Relaxed structures from a DFT study of an N dangling bond (backed by two Si) near the interface of Si3N4 on the polar faces of Al0.25Ga0.75N

They can include metastable forms and reference structures, such as a clean host or a free molecule. Learned potentials proposed many of the starting structures, and made any amorphous part.

A periodic cell (Al20Ga55H20N146Si50, charge -1), relaxed in r2SCAN:
291
Lattice="11.4786 0 0 -0.4415 11.4701 0 -0.3003 -0.2072 23.7841" pbc="T T T"
H 7.277 10.325 0.018
N 10.194 1.207 0.486
N 0.035 6.637 0.539
N 9.168 4.412 0.688
N 6.989 1.987 0.791
N 3.829 2.723 0.835
N 0.746 3.531 0.839
N 6.085 5.034 0.765
N 2.121 8.905 0.833
N 10.56 9.689 0.811
N 4.298 11.086 0.774
N 8.299 7.377 0.918
N 5.24 8.049 0.905
N 1.634 0.427 0.964
N 3.097 5.812 0.954
N 7.465 10.429 1.005
Ga 8.747 2.498 1.231
Ga 10.136 7.864 1.315
Al 9.248 10.977 1.302
Ga 6.529 0.282 1.411
Ga 3.361 0.902 1.431
Al 0.398 1.688 1.35
Ga 5.684 3.197 1.389
Ga 2.572 4.101 1.449
Ga 10.947 4.881 1.392
Ga 7.831 5.578 1.438
Al 4.762 6.276 1.442
Ga 1.782 7.056 1.362
Al 0.835 10.195 1.404
Ga 6.984 8.639 1.533
Ga 3.897 9.339 1.484
N 9.225 10.941 3.227
N 0.354 1.762 3.272
N 8.787 2.519 3.252
N 10.961 4.851 3.309
N 10.099 7.848 3.284
N 0.858 10.079 3.32
N 6.524 0.21 3.366
N 3.491 0.96 3.382
N 5.659 3.327 3.353
N 2.573 4.061 3.402
N 7.821 5.552 3.366
N 4.823 6.334 3.368
N 1.732 7.118 3.367
N 6.944 8.618 3.446
N 3.893 9.324 3.415
Ga 1.681 0.45 3.906
Ga 10.094 1.246 3.935
Ga 6.995 2.018 3.92
Ga 9.199 4.29 3.943
Al 3.039 5.834 3.912
Ga 10.544 9.653 3.921
Ga 3.9 2.759 3.982
Ga 0.801 3.524 3.96
Al 6.085 5.061 3.968
Ga -0.037 6.615 3.983
Ga 8.33 7.348 3.967
Al 5.213 8.084 4.006
Al 2.134 8.86 3.989
Ga 7.453 10.44 3.959
Ga 4.342 11.148 4.027
N 2.996 5.847 5.843
N 1.691 0.463 5.886
N 10.095 1.229 5.891
N 6.985 1.96 5.897
N 3.893 2.754 5.927
N 0.773 3.548 5.918
N 9.251 4.303 5.897
N 6.104 5.046 5.855
N -0.033 6.561 5.938
N 8.334 7.363 5.907
N 5.189 8.133 5.888
N 2.162 8.855 5.893
N 10.534 9.654 5.876
N 7.42 10.459 5.916
N 4.367 11.131 5.981
Al 6.546 0.216 6.526
Ga 8.759 2.501 6.507
Ga 5.668 3.261 6.529
Ga 2.567 4.054 6.518
Al 10.98 4.805 6.518
Ga 7.872 5.56 6.491
Ga 4.771 6.322 6.512
Al 1.719 7.098 6.486
Ga 10.112 7.877 6.527
Ga 6.975 8.647 6.498
Al 3.891 9.369 6.519
Ga 0.829 10.148 6.543
Ga 9.209 10.918 6.538
Ga 3.451 0.966 6.558
Ga 0.383 1.74 6.552
N 6.536 0.217 8.431
N 8.757 2.503 8.45
N 10.991 4.791 8.414
N 7.825 5.554 8.428
N 1.726 7.097 8.377
N 6.944 8.627 8.444
N 3.92 9.33 8.409
N 3.421 1.002 8.522
N 0.416 1.701 8.524
N 5.63 3.285 8.488
N 2.61 4.007 8.481
N 4.827 6.316 8.472
N 10.106 7.912 8.469
N 0.845 10.191 8.517
N 9.211 10.914 8.49
Ga 9.199 4.312 9.027
Al 6.106 5.033 9.048
Ga -0.039 6.603 9.025
Ga 8.314 7.36 9.011
Al 5.22 8.091 9.026
Ga 10.086 1.235 9.108
Ga 6.98 1.999 9.091
Al 3.897 2.757 9.102
Ga 0.841 3.517 9.132
Ga 3.02 5.816 9.089
Ga 2.152 8.859 9.113
Ga 7.427 10.41 9.084
Ga 4.309 11.135 9.065
Al 1.716 0.452 9.166
Ga 10.559 9.694 9.192
N 9.195 4.312 10.948
N 6.128 5 10.941
N -0.017 6.641 10.946
N 8.343 7.379 10.918
N 5.209 8.087 10.911
N 3.902 2.764 11
N 2.963 5.841 11.035
N 7.431 10.411 11.044
N 4.264 11.049 11.004
N 1.683 0.45 11.086
N 10.068 1.294 11.051
N 7.04 1.982 11.06
N 0.818 3.493 11.13
N 2.179 8.806 11.079
N 10.558 9.753 11.209
Ga 10.967 4.866 11.53
Ga 6.464 0.169 11.593
Al 8.788 2.579 11.58
Ga 5.668 3.228 11.634
Ga 7.861 5.618 11.584
Ga 4.783 6.272 11.556
Ga 10.098 7.898 11.604
Ga 6.983 8.594 11.56
Al 3.928 9.267 11.609
Ga 3.469 0.966 11.712
Al 0.352 1.703 11.653
Al 1.668 7.071 11.68
Ga 2.604 4.057 11.788
Ga 9.131 11.024 11.765
Ga 0.944 10.116 11.882
H 0.235 1.501 13.228
H 3.673 1.109 13.282
N 6.103 0.023 13.424
N 8.95 2.943 13.384
N 5.007 6.11 13.45
N 6.978 8.276 13.44
N 10.795 5.2 13.452
N 8.075 5.763 13.495
N 1.391 7.152 13.546
N 9.988 7.812 13.493
N 4.057 8.696 13.549
N 5.579 3.143 13.727
N 2.952 4.28 13.658
N 9.035 -0.007 13.802
N 1.569 9.83 13.821
H 6.551 3.401 13.938
H -0.016 4.533 13.877
Si 9.152 4.563 13.939
Si 8.391 7.41 14.009
Si 5.488 7.62 14.041
H 4.258 9.627 13.953
Si -0.216 6.842 14.124
Si 4.554 4.659 14.215
H 0.455 2.642 14.307
Si 2.381 8.342 14.323
H 9.334 10.969 14.362
Si 5.628 1.351 14.467
Si 6.968 11.185 14.486
Si 8.857 1.722 14.57
N 0.554 3.395 15
N 7.279 1.387 15.149
Si 2.173 3.906 15.127
Si 0.89 10.595 15.127
N 1.526 0.799 15.384
N 10.669 10.641 15.545
N 9.209 4.317 15.605
N 3.37 2.743 15.705
N 5.689 7.656 15.746
N 8.454 7.844 15.708
N 4.669 0.478 15.768
N 10.109 1.836 15.768
N 6.598 10.178 15.783
N 4.707 4.838 15.943
N -0.39 6.793 15.869
Si 10.626 3.457 16.037
N 2.812 8.039 16.001
Si 3.022 1.182 16.144
Si -0.102 0.793 16.162
H 9.048 5.107 16.216
N 1.947 5.262 16.25
Si 7.035 8.586 16.299
Si 4.373 7.931 16.744
Si 4.536 3.348 16.844
Si 9.794 7.591 16.758
N 1.281 10.002 16.757
Si 5.278 10.869 16.779
H 6.438 2.087 16.944
Si 0.495 5.764 17.017
Si 3.442 5.4 17.058
Si -0.37 10.181 17.181
N 4.252 9.582 17.36
N 11.081 4.211 17.474
Si 2.518 9.165 17.47
N 5.699 2.379 17.588
H 6.816 6.019 17.683
N 2.595 1.36 17.789
N 10.25 8.915 17.786
N -0.138 0.309 17.869
N 9.395 6.423 17.939
N 4.072 6.701 17.948
N 6.847 0.123 18.03
N 7.067 8.764 18.007
N 3.489 4.008 18.054
H 2.039 0.623 18.198
N 0.594 6.77 18.447
H 8.79 2.111 18.494
Si 7.928 5.98 18.647
Si 7.374 10.361 18.739
Si 2.67 2.735 18.804
Si 10.073 3.873 18.922
Si 5.909 1.278 19.017
N 9.675 2.188 18.99
N 8.361 4.418 19.204
Si 10.556 6.527 19.235
N 2.203 8.842 19.185
Si 10.388 0.646 19.32
N 8.962 10.67 19.359
Si 10.15 9.313 19.536
Si 6.493 8.123 19.573
Si 4.265 6.285 19.677
N 4.979 -0.061 19.812
N 1.308 3.038 19.839
Si 1.6 7.307 19.795
N 10.932 4.986 19.934
N 3.829 2.3 19.971
N 5.42 4.904 20.024
N 2.554 5.878 20.123
N 7.478 6.846 20.095
N 4.889 7.92 20.136
N 6.405 2.476 20.241
N 9.868 7.768 20.182
N 6.629 9.751 20.172
Si 7.112 4.043 20.297
N 0.004 9.843 20.329
N 2.146 0.345 20.352
Si 1.641 10.084 20.41
Si 1.13 4.669 20.468
Si 4.897 3.371 20.615
Si 3.768 0.737 20.652
Si 4.755 9.733 20.657
Si 1.115 1.582 20.919
N 10.981 0.962 21.012
Si 8.673 7.367 21.321
H 0.17 8.263 21.349
N 0.695 7.382 21.423
N 3.117 9.899 21.525
Si 7.246 10.082 21.77
N 8.369 0.267 22.031
N 7.343 4.323 22.041
N 0.773 4.839 22.187
N 9.537 6.027 22.225
N 8.155 8.715 22.198
N 4.072 0.952 22.334
N 4.501 3.654 22.271
N 5.517 10.146 22.265
H 7.568 0.816 22.363
Si 9.819 1.245 22.351
N 1.662 2.3 22.406
N 10.101 3.041 22.395
H 5.468 6.151 22.397
Si -0.171 6.254 22.487
Si 8.955 4.406 22.691
Si 5.76 4.758 22.789
Si 4.031 10.828 22.798
Si 3.413 2.418 22.893
Si 0.364 3.358 22.892
H 1.891 8.682 23.594
H 10.226 9.469 23.569
H 7.94 7.343 23.69
H 4.972 7.905 23.668

A periodic cell (Al20Ga55H20N146Si50, net moment 1 μB), relaxed in r2SCAN:
291
Lattice="11.4786 0 0 -0.4415 11.4701 0 -0.3003 -0.2072 23.7841" pbc="T T T"
H 7.289 10.31 0.017
N 10.203 1.193 0.473
N 0.046 6.63 0.541
N 9.183 4.403 0.67
N 6.994 1.978 0.777
N 3.836 2.715 0.831
N 0.753 3.519 0.835
N 6.095 5.025 0.763
N 2.13 8.898 0.836
N 10.569 9.68 0.814
N 4.307 11.081 0.776
N 1.642 0.417 0.946
N 3.105 5.805 0.94
N 8.308 7.368 0.915
N 5.247 8.041 0.905
N 7.473 10.42 1.004
Ga 8.747 2.492 1.235
Ga 10.144 7.859 1.327
Al 9.255 10.964 1.31
Ga 6.541 0.275 1.418
Ga 3.364 0.895 1.437
Al 0.409 1.676 1.352
Ga 5.693 3.187 1.393
Ga 10.957 4.87 1.396
Ga 7.842 5.568 1.438
Al 4.767 6.268 1.445
Ga 1.797 7.049 1.372
Al 0.844 10.188 1.408
Ga 2.582 4.097 1.453
Ga 6.99 8.629 1.539
Ga 3.905 9.33 1.491
N 8.793 2.513 3.245
N 9.231 10.936 3.228
N 0.36 1.754 3.268
N 10.967 4.845 3.307
N 10.106 7.842 3.287
N 0.864 10.075 3.319
N 6.531 0.205 3.366
N 3.494 0.955 3.382
N 5.665 3.32 3.351
N 2.578 4.056 3.4
N 7.829 5.545 3.361
N 4.827 6.328 3.367
N 1.739 7.111 3.368
N 6.951 8.611 3.447
N 3.9 9.32 3.416
Ga 1.687 0.444 3.915
Ga 10.1 1.24 3.938
Ga 7 2.012 3.926
Ga 9.205 4.284 3.947
Al 3.045 5.828 3.922
Ga 10.55 9.648 3.927
Ga 3.906 2.754 3.985
Ga 0.807 3.517 3.963
Al 6.091 5.055 3.969
Ga -0.03 6.608 3.987
Ga 8.335 7.341 3.971
Al 5.219 8.077 4.01
Al 2.14 8.856 3.993
Ga 7.458 10.433 3.965
Ga 4.347 11.143 4.03
N 3 5.843 5.847
N 1.695 0.46 5.889
N 10.098 1.227 5.891
N 6.989 1.957 5.898
N 3.897 2.751 5.927
N 0.776 3.544 5.918
N 9.254 4.299 5.897
N 6.108 5.042 5.854
N -0.029 6.558 5.938
N 8.337 7.359 5.908
N 5.193 8.129 5.889
N 2.165 8.852 5.894
N 10.537 9.651 5.878
N 7.424 10.455 5.917
N 4.371 11.129 5.982
Al 6.549 0.213 6.529
Ga 8.763 2.498 6.51
Ga 5.671 3.259 6.531
Ga 2.571 4.051 6.521
Al 10.984 4.801 6.52
Ga 7.875 5.556 6.494
Ga 4.776 6.319 6.515
Al 1.722 7.095 6.49
Ga 10.115 7.873 6.529
Ga 6.978 8.643 6.501
Al 3.894 9.365 6.521
Ga 0.833 10.145 6.547
Ga 9.212 10.915 6.54
Ga 3.454 0.964 6.56
Ga 0.386 1.737 6.556
N 6.537 0.216 8.433
N 10.992 4.791 8.416
N 7.827 5.553 8.43
N 1.726 7.096 8.379
N 6.945 8.625 8.445
N 3.922 9.329 8.411
N 3.422 1.002 8.523
N 0.418 1.7 8.527
N 8.758 2.502 8.453
N 5.631 3.284 8.489
N 2.611 4.007 8.482
N 4.828 6.315 8.474
N 10.106 7.911 8.471
N 0.846 10.192 8.521
N 9.212 10.915 8.492
Ga 9.2 4.312 9.028
Al 6.107 5.032 9.049
Ga -0.039 6.603 9.026
Ga 8.315 7.36 9.013
Al 5.222 8.091 9.027
Ga 10.088 1.236 9.109
Ga 6.981 1.998 9.091
Al 3.898 2.757 9.101
Ga 0.841 3.517 9.132
Ga 3.021 5.815 9.089
Ga 2.153 8.858 9.112
Ga 7.428 10.408 9.082
Ga 4.309 11.134 9.063
Al 1.718 0.454 9.168
Ga 10.559 9.693 9.189
N 6.127 5.002 10.942
N -0.02 6.644 10.948
N 8.341 7.382 10.922
N 5.208 8.088 10.914
N 3.901 2.766 11.001
N 9.193 4.314 10.951
N 2.962 5.843 11.036
N 7.429 10.412 11.044
N 4.261 11.05 11.004
N 1.685 0.455 11.094
N 10.067 1.297 11.054
N 7.038 1.982 11.063
N 0.816 3.496 11.132
N 2.177 8.807 11.08
N 10.556 9.756 11.208
Ga 10.965 4.868 11.528
Ga 6.463 0.168 11.588
Al 8.785 2.58 11.58
Ga 5.668 3.231 11.63
Ga 7.858 5.621 11.581
Ga 4.781 6.274 11.555
Ga 10.095 7.902 11.602
Ga 6.98 8.597 11.562
Al 3.925 9.269 11.605
Ga 3.474 0.97 11.71
Al 0.35 1.708 11.655
Al 1.667 7.072 11.676
Ga 2.601 4.059 11.782
Ga 9.129 11.026 11.757
Ga 0.941 10.118 11.869
H 0.226 1.511 13.232
H 3.718 1.127 13.288
N 6.09 0.012 13.419
N 8.94 2.947 13.387
N 6.972 8.284 13.448
N 10.788 5.206 13.454
N 8.069 5.771 13.497
N 5.002 6.113 13.453
N 1.387 7.154 13.548
N 9.984 7.822 13.495
N 4.051 8.696 13.555
N 5.57 3.146 13.726
N 2.946 4.281 13.656
N 9.018 0 13.803
N 1.566 9.834 13.817
H 6.542 3.398 13.943
H -0.021 4.54 13.874
Si 9.143 4.568 13.935
H 4.254 9.631 13.949
Si 8.387 7.417 14.005
Si 5.481 7.622 14.042
Si -0.221 6.847 14.117
Si 4.548 4.66 14.211
H 0.437 2.654 14.296
Si 2.376 8.347 14.316
Si 5.6 1.347 14.444
H 9.318 10.974 14.355
Si 6.952 11.187 14.483
Si 8.835 1.724 14.568
N 0.544 3.393 15.004
N 7.255 1.388 15.144
Si 2.165 3.905 15.118
Si 0.885 10.605 15.112
N 1.518 0.806 15.378
N 10.66 10.653 15.533
N 9.198 4.326 15.605
N 3.361 2.745 15.707
N 8.451 7.854 15.713
N 4.649 0.469 15.765
N 10.089 1.842 15.773
N 5.678 7.658 15.754
N 6.578 10.18 15.785
N 4.7 4.843 15.944
N -0.392 6.805 15.871
Si 10.611 3.463 16.031
N 2.798 8.048 16.006
Si -0.108 0.811 16.14
Si 3.015 1.183 16.14
H 9.038 5.123 16.207
N 1.942 5.262 16.244
Si 7.025 8.591 16.293
Si 4.361 7.933 16.747
Si 4.528 3.352 16.838
Si 9.793 7.598 16.751
N 1.268 10.017 16.755
Si 5.255 10.869 16.772
H 6.418 2.079 16.925
Si 0.495 5.766 17.004
Si 3.434 5.4 17.053
Si -0.382 10.201 17.155
N 4.232 9.581 17.384
N 11.073 4.221 17.469
Si 2.498 9.167 17.454
N 5.688 2.375 17.579
H 6.813 6.051 17.701
N 2.588 1.356 17.788
N 10.261 8.934 17.792
N -0.148 0.319 17.864
N 6.834 0.127 18.023
N 9.401 6.448 17.952
N 4.046 6.706 17.954
N 7.07 8.772 18.006
N 3.481 4.01 18.055
H 2.027 0.62 18.19
N 0.61 6.77 18.439
H 8.744 2.15 18.554
Si 7.933 5.994 18.653
Si 7.353 10.37 18.727
Si 2.661 2.734 18.794
Si 10.07 3.896 18.911
Si 5.904 1.282 19.004
N 9.659 2.216 18.993
N 8.358 4.43 19.199
Si 10.575 6.538 19.225
N 2.121 8.853 19.206
Si 10.366 0.684 19.287
N 8.949 10.698 19.349
Si 10.087 9.349 19.503
Si 6.503 8.131 19.573
Si 4.272 6.28 19.675
N 4.975 -0.062 19.811
N 1.288 3.024 19.829
Si 1.607 7.276 19.8
N 10.935 4.999 19.931
N 3.809 2.306 19.976
N 5.427 4.908 20.016
N 2.56 5.863 20.135
N 7.52 6.878 20.102
N 4.897 7.921 20.129
N 6.397 2.478 20.226
N 9.917 7.811 20.181
N 6.634 9.759 20.172
N 2.141 0.322 20.349
Si 7.112 4.043 20.292
N -0.035 9.887 20.431
Si 1.124 4.654 20.471
Si 1.699 10.077 20.45
Si 3.772 0.744 20.648
Si 4.893 3.375 20.608
Si 4.775 9.738 20.658
Si 1.12 1.577 20.912
N 10.993 0.895 20.989
Si 8.703 7.387 21.334
N 0.709 7.381 21.427
H 0.152 8.236 21.406
N 3.129 9.881 21.537
Si 7.254 10.096 21.772
N 8.365 0.278 22.019
N 7.352 4.32 22.03
N 0.774 4.828 22.185
N 9.553 6.032 22.213
N 8.195 8.748 22.185
N 4.069 0.943 22.327
N 4.508 3.649 22.265
N 5.525 10.148 22.262
H 7.568 0.829 22.36
Si 9.818 1.228 22.371
N 1.667 2.289 22.394
N 10.117 3.018 22.366
H 5.479 6.141 22.392
Si -0.158 6.242 22.509
Si 8.964 4.398 22.679
Si 5.768 4.75 22.794
Si 4.045 10.829 22.811
Si 3.422 2.413 22.895
Si 0.373 3.344 22.894
H 1.904 8.672 23.598
H 10.225 9.46 23.573
H 7.948 7.322 23.689
H 4.977 7.895 23.668

A periodic cell (Al20Ga55H20N146Si50, charge +1), relaxed in r2SCAN:
291
Lattice="11.4786 0 0 -0.4415 11.4701 0 -0.3003 -0.2072 23.7841" pbc="T T T"
H 7.29 10.304 0.019
N 10.203 1.19 0.474
N 0.047 6.629 0.542
N 9.186 4.399 0.666
N 6.994 1.975 0.769
N 3.838 2.715 0.831
N 0.754 3.517 0.836
N 6.096 5.023 0.762
N 2.13 8.897 0.837
N 10.569 9.679 0.816
N 4.304 11.08 0.775
N 1.643 0.417 0.943
N 3.104 5.803 0.939
N 8.309 7.365 0.918
N 5.247 8.04 0.905
N 7.472 10.417 1.005
Ga 8.742 2.49 1.245
Ga 10.143 7.86 1.334
Al 9.254 10.959 1.317
Ga 6.541 0.274 1.422
Ga 3.365 0.894 1.442
Al 0.408 1.675 1.359
Ga 5.696 3.183 1.399
Ga 10.957 4.867 1.402
Ga 7.843 5.566 1.442
Al 4.77 6.268 1.448
Ga 1.797 7.051 1.379
Al 0.844 10.186 1.411
Ga 2.585 4.094 1.459
Ga 6.989 8.627 1.545
Ga 3.906 9.329 1.495
N 8.793 2.512 3.247
N 9.231 10.934 3.231
N 0.361 1.752 3.269
N 10.968 4.843 3.309
N 10.107 7.841 3.289
N 0.865 10.076 3.32
N 6.531 0.204 3.366
N 3.494 0.954 3.383
N 5.666 3.318 3.352
N 2.579 4.056 3.401
N 7.83 5.542 3.362
N 4.826 6.325 3.367
N 1.74 7.109 3.368
N 6.951 8.609 3.45
N 3.9 9.319 3.418
Ga 1.687 0.443 3.924
Ga 10.101 1.238 3.942
Ga 7 2.01 3.933
Al 3.045 5.827 3.929
Ga 10.551 9.648 3.93
Ga 3.907 2.753 3.989
Ga 0.808 3.515 3.967
Ga 9.205 4.282 3.952
Al 6.091 5.054 3.971
Ga -0.03 6.607 3.991
Ga 8.336 7.339 3.975
Al 5.218 8.076 4.013
Al 2.14 8.855 3.996
Ga 7.458 10.431 3.969
Ga 4.348 11.142 4.033
N 1.695 0.459 5.893
N 10.099 1.226 5.892
N 6.99 1.956 5.901
N 3.897 2.75 5.929
N 0.777 3.542 5.92
N 9.255 4.298 5.899
N 6.109 5.041 5.856
N 3 5.842 5.851
N -0.028 6.556 5.94
N 8.338 7.357 5.91
N 5.193 8.127 5.891
N 2.165 8.851 5.896
N 10.539 9.65 5.88
N 7.424 10.454 5.919
N 4.371 11.128 5.984
Al 6.549 0.211 6.53
Ga 8.764 2.497 6.513
Ga 5.672 3.258 6.533
Ga 2.571 4.05 6.524
Al 10.984 4.8 6.522
Ga 7.875 5.555 6.496
Ga 4.776 6.318 6.517
Al 1.722 7.094 6.492
Ga 10.115 7.872 6.53
Ga 6.979 8.641 6.501
Al 3.895 9.364 6.522
Ga 0.834 10.144 6.55
Ga 9.213 10.915 6.54
Ga 3.455 0.963 6.562
Ga 0.386 1.736 6.559
N 6.537 0.214 8.434
N 10.992 4.79 8.418
N 7.827 5.552 8.432
N 1.726 7.095 8.383
N 6.946 8.624 8.446
N 3.922 9.328 8.413
N 3.423 1.001 8.526
N 0.419 1.7 8.531
N 8.759 2.501 8.455
N 5.632 3.283 8.492
N 2.611 4.006 8.486
N 4.827 6.314 8.477
N 10.107 7.91 8.472
N 0.848 10.192 8.524
N 9.213 10.915 8.492
Ga 9.199 4.311 9.027
Al 6.108 5.032 9.047
Ga -0.039 6.602 9.025
Ga 8.315 7.359 9.011
Al 5.223 8.09 9.026
Ga 10.088 1.235 9.109
Ga 6.982 1.996 9.089
Al 3.899 2.756 9.1
Ga 0.841 3.517 9.13
Ga 3.021 5.814 9.087
Ga 2.154 8.857 9.11
Ga 7.429 10.406 9.078
Ga 4.31 11.133 9.06
Al 1.719 0.454 9.169
Ga 10.559 9.692 9.184
N 6.127 5.003 10.944
N 8.341 7.382 10.922
N 5.209 8.087 10.915
N 3.902 2.766 11.005
N 9.192 4.313 10.952
N 2.964 5.841 11.041
N -0.02 6.643 10.95
N 7.432 10.41 11.041
N 4.261 11.049 11.003
N 1.689 0.457 11.101
N 10.069 1.297 11.056
N 7.038 1.98 11.064
N 0.817 3.498 11.135
N 2.177 8.805 11.081
N 10.557 9.755 11.207
Ga 10.963 4.869 11.523
Ga 4.784 6.274 11.549
Ga 6.466 0.164 11.58
Al 8.785 2.579 11.578
Ga 5.672 3.231 11.621
Ga 7.86 5.621 11.575
Ga 10.095 7.903 11.597
Ga 6.981 8.598 11.558
Al 3.926 9.268 11.599
Ga 3.481 0.967 11.706
Al 0.35 1.71 11.656
Al 1.666 7.071 11.671
Ga 9.13 11.025 11.749
Ga 2.602 4.056 11.769
Ga 0.939 10.118 11.858
H 0.227 1.524 13.237
H 3.762 1.139 13.292
N 6.091 -0.005 13.411
N 8.933 2.948 13.387
N 6.97 8.287 13.45
N 10.782 5.207 13.453
N 8.063 5.774 13.497
N 4.998 6.111 13.454
N 9.982 7.821 13.495
N 1.39 7.145 13.55
N 4.049 8.693 13.555
N 5.572 3.145 13.73
N 2.955 4.275 13.666
N 9.018 -0.001 13.801
N 1.563 9.826 13.816
H 6.547 3.389 13.943
H -0.028 4.54 13.868
Si 9.137 4.568 13.933
H 4.254 9.63 13.943
Si 8.384 7.418 14.004
Si 5.48 7.626 14.04
Si -0.225 6.845 14.114
Si 4.568 4.656 14.216
H 0.435 2.663 14.292
Si 2.376 8.345 14.31
Si 5.596 1.336 14.42
H 9.317 10.973 14.35
Si 6.953 11.181 14.475
Si 8.829 1.721 14.562
N 0.54 3.398 15.007
N 7.247 1.382 15.134
Si 2.152 3.919 15.129
Si 0.881 10.601 15.106
N 1.518 0.805 15.371
N 10.658 10.654 15.529
N 9.192 4.332 15.605
N 3.341 2.76 15.719
N 8.45 7.854 15.714
N 4.644 0.476 15.755
N 10.083 1.844 15.77
N 5.676 7.656 15.754
N 6.574 10.179 15.783
N 4.709 4.843 15.949
N -0.392 6.809 15.871
Si 10.602 3.466 16.03
N 2.798 8.047 16.006
Si -0.112 0.814 16.13
Si 3.015 1.181 16.128
H 9.032 5.132 16.201
N 1.944 5.272 16.249
Si 7.023 8.592 16.291
Si 9.793 7.604 16.75
Si 4.362 7.933 16.746
Si 4.538 3.355 16.839
N 1.266 10.02 16.751
Si 5.257 10.878 16.763
H 6.419 2.073 16.919
Si 0.489 5.77 17.001
Si 3.439 5.404 17.055
Si -0.383 10.205 17.151
Si 2.495 9.171 17.447
N 4.224 9.588 17.372
N 11.072 4.225 17.467
N 5.686 2.368 17.573
H 6.812 6.054 17.704
N 2.588 1.355 17.78
N 10.261 8.938 17.793
N -0.143 0.326 17.857
N 6.828 0.128 18.019
N 9.404 6.455 17.958
N 4.046 6.71 17.956
N 7.067 8.776 18.004
N 3.484 4.009 18.052
H 1.99 0.634 18.158
N 0.61 6.772 18.441
H 8.728 2.154 18.608
Si 7.937 5.991 18.649
Si 7.35 10.375 18.724
Si 2.664 2.73 18.792
Si 10.073 3.895 18.907
Si 5.898 1.28 19.004
N 9.666 2.218 18.994
N 8.364 4.432 19.2
Si 10.579 6.536 19.227
N 2.121 8.856 19.2
Si 10.37 0.683 19.278
N 8.945 10.706 19.341
Si 10.096 9.368 19.502
Si 6.506 8.142 19.569
Si 4.277 6.282 19.676
N 4.977 -0.067 19.81
N 1.297 3.026 19.83
Si 1.608 7.277 19.799
N 10.943 4.999 19.927
N 3.823 2.301 19.962
N 5.433 4.912 20.006
N 2.562 5.866 20.134
N 7.538 6.893 20.1
N 4.902 7.92 20.13
N 6.401 2.478 20.219
N 9.907 7.817 20.178
N 6.636 9.765 20.173
N 2.146 0.33 20.34
Si 7.119 4.037 20.292
N -0.045 9.908 20.415
Si 1.674 10.083 20.447
Si 1.132 4.655 20.475
Si 3.776 0.741 20.648
Si 4.897 3.377 20.604
Si 4.771 9.741 20.66
Si 1.129 1.58 20.913
N 10.992 0.901 20.991
N 0.681 7.376 21.409
Si 8.703 7.386 21.354
H 0.145 8.242 21.389
N 3.119 9.883 21.53
Si 7.249 10.1 21.776
N 8.362 0.277 22.025
N 7.353 4.32 22.026
N 0.774 4.827 22.186
N 9.553 6.029 22.212
N 8.193 8.751 22.19
N 4.074 0.944 22.324
N 4.508 3.651 22.258
N 5.518 10.145 22.259
H 7.569 0.822 22.387
Si 9.812 1.221 22.393
N 1.672 2.289 22.393
N 10.121 3.009 22.366
H 5.48 6.138 22.387
Si -0.16 6.238 22.521
Si 8.961 4.396 22.681
Si 5.768 4.749 22.798
Si 4.039 10.828 22.815
Si 3.429 2.413 22.898
Si 0.38 3.341 22.9
H 1.906 8.673 23.6
H 10.229 9.461 23.575
H 7.942 7.319 23.694
H 4.978 7.894 23.668
